Relaxed crystal structures

Ca2CoAlO5 (C2), relaxed in r2SCAN+U:
{"group": "I2", "cell": {"a": 14.61, "b": 5.217, "c": 5.544, "beta": 89.58}, "sites": [["Co", "2a", 0, 0.0015, 0], ["Co", "2b", 0, 0.5, 0.5], ["Ca", "4c", 0.1095, 0.4929, 0.0312], ["Ca", "4c", 0.3896, 0.4881, 0.0301], ["Al", "4c", 0.2482, 0.955, 0.9259], ["O", "4c", 0.9861, 0.2494, 0.2565], ["O", "4c", 0.5139, 0.2468, 0.2495], ["O", "4c", 0.142, 0.0194, 0.0616], ["O", "4c", 0.348, 0.0295, 0.0774], ["O", "4c", 0.2502, 0.6182, 0.8577]]}

LiCo2O3 (C2/m), relaxed in HSE06:
{"group": "C2/m", "cell": {"a": 5.021, "b": 8.58, "c": 5.068, "beta": 110.36}, "sites": [["Co", "4g", 0, 0.1676, 0], ["Co", "2b", 0, 0.5, 0], ["Co", "2c", 0, 0, 0.5], ["Li", "4h", 0, 0.671, 0.5], ["O", "4i", 0.2184, 0, 0.2267], ["O", "8j", 0.2593, 0.3247, 0.2229]]}

Co3NbO6 (R3), relaxed in r2SCAN+U:
{"group": "R3", "cell": {"a": 5.057, "c": 13.979}, "sites": [["Co", "3a", 0, 0, 0.358], ["Co", "3a", 0, 0, 0.6417], ["Co", "3a", 0, 0, 0.1528], ["Nb", "3a", 0, 0, 0.8467], ["O", "9b", 0.3065, 0.009, 0.241], ["O", "9b", 0.6809, 0.9759, 0.75]]}
